Relaxed point defects in RaHfN2 (Pna21)

Each is one defect in a periodic cell, named by the atoms that it adds and removes. Nearby atoms may have rearranged, and its site needn't be the most stable one. Unless it was free, the lattice is the bulk crystal's, which may come from another functional.

One N vacancy (Hf16N31Ra16, net moment 1 μB), relaxed in r2SCAN:
63
Lattice="-6.4291 -8.3333 6.1759 0 -16.6667 12.3517 0 0 12.3517" pbc="T T T"
Ra -0.517 -1.022 3.097
N -0.206 -4.775 5.165
N -0.896 -1.513 5.932
Ra -2.731 -5.196 6.21
N -2.998 -8.95 8.263
N -2.316 -5.689 9.007
Ra -3.734 -11.51 9.254
Ra -0.5 -9.405 9.3
Ra -0.426 -0.999 9.274
Hf -3.547 -7.305 9.361
Hf -0.348 -5.24 9.376
N -0.092 -12.958 11.185
N -3.361 -7.755 11.344
N -0.201 -4.777 11.361
N -4.124 -11.01 12.081
N -0.896 -1.496 12.103
Ra -2.657 -13.453 12.315
N -0.907 -9.92 12.253
Ra -5.906 -15.637 12.404
Hf -6.09 -11.466 12.448
Ra -2.743 -5.166 12.374
Hf -2.89 -9.411 12.475
N -6.234 -11.935 14.435
N -3.066 -17.309 14.453
N -3.111 -8.957 14.45
N -5.542 -15.202 15.232
N -2.294 -14.039 15.194
N -2.319 -5.693 15.163
Hf -0.334 -13.592 15.445
Ra -3.765 -19.865 15.489
Hf -3.565 -15.645 15.547
Ra -3.703 -11.515 15.467
Ra -0.542 -9.187 15.479
Hf -3.594 -7.28 15.528
Hf -0.353 -5.217 15.529
N -0.169 -13.053 17.401
N -3.397 -16.088 17.535
N -3.475 -7.727 17.525
N -0.912 -9.786 18.224
N -4.11 -11.009 18.289
N -4.119 -19.348 18.37
Ra -5.996 -23.935 18.506
Ra -5.941 -15.686 18.536
Ra -2.69 -13.49 18.501
Hf -6.092 -11.449 18.625
Hf -2.887 -9.371 18.618
Hf -6.066 -19.836 18.68
Hf -2.859 -17.721 18.659
N -2.966 -17.252 20.641
N -6.267 -11.891 20.611
N -5.511 -15.14 21.341
N -2.328 -13.977 21.335
N -5.543 -23.534 21.395
Hf -0.344 -13.529 21.609
Ra -3.611 -19.799 21.67
Hf -3.538 -15.598 21.717
N -3.371 -16.026 23.716
N -4.103 -19.297 24.387
Ra -5.943 -23.996 24.659
Hf -6.084 -19.739 24.698
Hf -2.867 -17.703 24.802
N -6.258 -20.231 26.662
N -5.538 -23.48 27.454
